Relaxed surfaces of ThTaC2 (Pnma)

Miller indices refer to the conventional cell with roughly a = 5.9 Å, b = 3.5 Å, c = 11.3 Å. A slab's termination, or an adsorbate's site, needn't be the most stable one. Unless it was free, the lattice is the bulk crystal's, which may come from another functional.

A (102) slab (16 C, 8 Ta and 8 Th atoms), relaxed in RPBE:
32
Lattice="3.5373 0 0 0 16.5886 0 0 0 22.7644" pbc="T T F"
C 0.884 2.589 7.945
Th 2.653 0.834 7.962
Th 2.653 4.628 8.158
C 0.884 15.115 8.349
C 2.653 7.325 8.597
C 2.653 11.704 8.682
Ta 2.653 13.913 8.688
Ta 2.653 9.622 8.901
Ta 0.884 7.166 9.731
C 0.884 4.916 9.829
C 0.884 9.393 10.047
Ta 0.884 2.638 10.178
C 2.653 1.279 10.369
Th 0.884 11.921 10.558
C 2.653 13.951 10.747
Th 0.884 15.87 10.909
Th 2.653 5.083 11.856
C 0.884 7.001 12.017
Th 2.653 9.032 12.207
C 0.884 3.085 12.395
Ta 2.653 1.726 12.586
C 2.653 11.56 12.718
C 2.653 16.037 12.936
Ta 2.653 13.787 13.034
Ta 0.884 11.331 13.864
Ta 0.884 7.039 14.076
C 0.884 9.248 14.083
C 0.884 13.628 14.168
C 2.653 5.838 14.416
Th 0.884 16.324 14.606
C 2.653 1.775 14.82
Th 0.884 3.53 14.802

A (102) slab with N added as an adsorbate (32 C, 1 N, 16 Ta and 16 Th atoms), relaxed in RPBE with the first 32 atoms held:
65
Lattice="7.0745 0 0 0 16.5886 0 0 0 22.7644" pbc="T T F"
Th 2.653 0.834 6.712
Th 6.19 0.834 6.712
C 0.884 2.589 6.695
C 4.422 2.589 6.695
Th 2.653 4.628 6.908
Th 6.19 4.628 6.908
C 0.884 15.115 7.099
C 4.422 15.115 7.099
C 2.653 7.325 7.347
C 6.19 7.325 7.347
C 2.653 11.704 7.432
C 6.19 11.704 7.432
Ta 2.653 13.913 7.438
Ta 6.19 13.913 7.438
Ta 2.653 9.622 7.651
Ta 6.19 9.622 7.651
Ta 0.884 7.166 8.481
Ta 4.422 7.166 8.481
C 0.884 4.916 8.579
C 4.422 4.916 8.579
C 0.884 9.393 8.797
C 4.422 9.393 8.797
Ta 0.884 2.638 8.928
Ta 4.422 2.638 8.928
C 2.653 1.279 9.119
C 6.19 1.279 9.119
Th 0.884 11.921 9.308
Th 4.422 11.921 9.308
C 2.653 13.951 9.497
C 6.19 13.951 9.497
Th 0.884 15.87 9.659
Th 4.422 15.87 9.659
Th 2.653 5.095 10.597
Th 6.19 5.088 10.591
C 0.883 7.006 10.772
C 4.424 7.006 10.772
Th 2.653 9.034 10.955
Th 6.19 9.038 10.954
C 0.857 3.121 11.138
C 4.449 3.121 11.138
Ta 2.653 1.744 11.387
Ta 6.19 1.74 11.363
C 2.653 11.555 11.466
C 6.19 11.562 11.476
C 2.653 16.004 11.692
C 6.19 16.043 11.705
Ta 2.653 13.782 11.773
Ta 6.19 13.779 11.774
Ta 0.885 11.328 12.62
Ta 4.421 11.328 12.62
Ta 0.875 7.04 12.823
Ta 4.431 7.039 12.823
C 0.884 9.248 12.837
C 4.422 9.248 12.837
C 0.884 13.653 12.918
C 4.421 13.652 12.917
C 2.653 5.842 13.162
C 6.19 5.758 13.179
C 2.653 1.739 13.442
Th 0.873 16.256 13.359
Th 4.433 16.257 13.359
C 6.19 1.852 13.521
Th 0.888 3.614 13.586
Th 4.418 3.614 13.587
N 2.654 2.032 14.724

A (102) slab with N added as an adsorbate (32 C, 1 N, 16 Ta and 16 Th atoms), relaxed in RPBE with the first 32 atoms held:
65
Lattice="7.0745 0 0 0 16.5886 0 0 0 22.7644" pbc="T T F"
Th 2.653 0.834 6.712
Th 6.19 0.834 6.712
C 0.884 2.589 6.695
C 4.422 2.589 6.695
Th 2.653 4.628 6.908
Th 6.19 4.628 6.908
C 0.884 15.115 7.099
C 4.422 15.115 7.099
C 2.653 7.325 7.347
C 6.19 7.325 7.347
C 2.653 11.704 7.432
C 6.19 11.704 7.432
Ta 2.653 13.913 7.438
Ta 6.19 13.913 7.438
Ta 2.653 9.622 7.651
Ta 6.19 9.622 7.651
Ta 0.884 7.166 8.481
Ta 4.422 7.166 8.481
C 0.884 4.916 8.579
C 4.422 4.916 8.579
C 0.884 9.393 8.797
C 4.422 9.393 8.797
Ta 0.884 2.638 8.928
Ta 4.422 2.638 8.928
C 2.653 1.279 9.119
C 6.19 1.279 9.119
Th 0.884 11.921 9.308
Th 4.422 11.921 9.308
C 2.653 13.951 9.497
C 6.19 13.951 9.497
Th 0.884 15.87 9.659
Th 4.422 15.87 9.659
Th 2.666 5.037 10.575
Th 6.177 5.037 10.575
C 0.884 6.962 10.783
C 4.422 6.986 10.781
C 4.422 3.06 11.147
Th 2.627 9.035 11.062
Th 6.216 9.035 11.062
C 0.884 3.053 11.152
Ta 2.659 1.707 11.332
Ta 6.184 1.707 11.332
C 2.712 11.61 11.427
C 6.131 11.61 11.427
Ta 2.692 13.858 11.735
Ta 6.152 13.858 11.735
C 2.667 16.059 11.664
C 6.177 16.059 11.664
Ta 4.422 11.388 12.635
Ta 0.884 11.678 12.574
Ta 0.885 6.68 12.848
Ta 4.422 6.961 12.819
C 4.422 9.224 12.823
C 4.422 13.65 12.934
C 0.884 13.797 12.894
C 2.727 5.622 13.147
C 6.117 5.622 13.147
C 0.884 9.791 13.255
N 0.885 8.547 13.408
Th 0.884 16.3 13.37
Th 4.422 16.33 13.382
C 2.659 1.708 13.569
C 6.185 1.708 13.569
Th 0.885 3.415 13.586
Th 4.422 3.515 13.571

A (102) slab (32 C, 16 Ta and 16 Th atoms), relaxed in RPBE with the first 32 atoms held:
64
Lattice="7.0745 0 0 0 16.5886 0 0 0 22.7644" pbc="T T F"
Th 2.653 0.834 6.712
Th 6.19 0.834 6.712
C 0.884 2.589 6.695
C 4.422 2.589 6.695
Th 2.653 4.628 6.908
Th 6.19 4.628 6.908
C 0.884 15.115 7.099
C 4.422 15.115 7.099
C 2.653 7.325 7.347
C 6.19 7.325 7.347
C 2.653 11.704 7.432
C 6.19 11.704 7.432
Ta 2.653 13.913 7.438
Ta 6.19 13.913 7.438
Ta 2.653 9.622 7.651
Ta 6.19 9.622 7.651
Ta 0.884 7.166 8.481
Ta 4.422 7.166 8.481
C 0.884 4.916 8.579
C 4.422 4.916 8.579
C 0.884 9.393 8.797
C 4.422 9.393 8.797
Ta 0.884 2.638 8.928
Ta 4.422 2.638 8.928
C 2.653 1.279 9.119
C 6.19 1.279 9.119
Th 0.884 11.921 9.308
Th 4.422 11.921 9.308
C 2.653 13.951 9.497
C 6.19 13.951 9.497
Th 0.884 15.87 9.659
Th 4.422 15.87 9.659
Th 2.653 5.084 10.605
Th 6.191 5.084 10.605
C 0.884 7.003 10.766
C 4.422 7.003 10.767
Th 2.653 9.034 10.955
Th 6.19 9.034 10.955
C 0.884 3.088 11.145
C 4.422 3.088 11.145
Ta 2.653 1.727 11.338
Ta 6.19 1.727 11.338
C 2.657 11.56 11.466
C 6.186 11.56 11.466
C 2.654 16.038 11.685
C 6.189 16.038 11.685
Ta 2.655 13.787 11.783
Ta 6.188 13.787 11.783
Ta 0.884 11.332 12.612
Ta 4.422 11.331 12.618
Ta 0.885 7.041 12.825
Ta 4.422 7.041 12.826
C 4.422 9.25 12.832
C 0.884 9.251 12.832
C 0.884 13.631 12.913
C 4.422 13.632 12.921
C 2.653 5.839 13.165
C 6.19 5.839 13.165
Th 0.884 16.323 13.352
Th 4.422 16.325 13.355
C 2.653 1.777 13.567
C 6.191 1.777 13.567
Th 0.885 3.533 13.553
Th 4.422 3.534 13.552
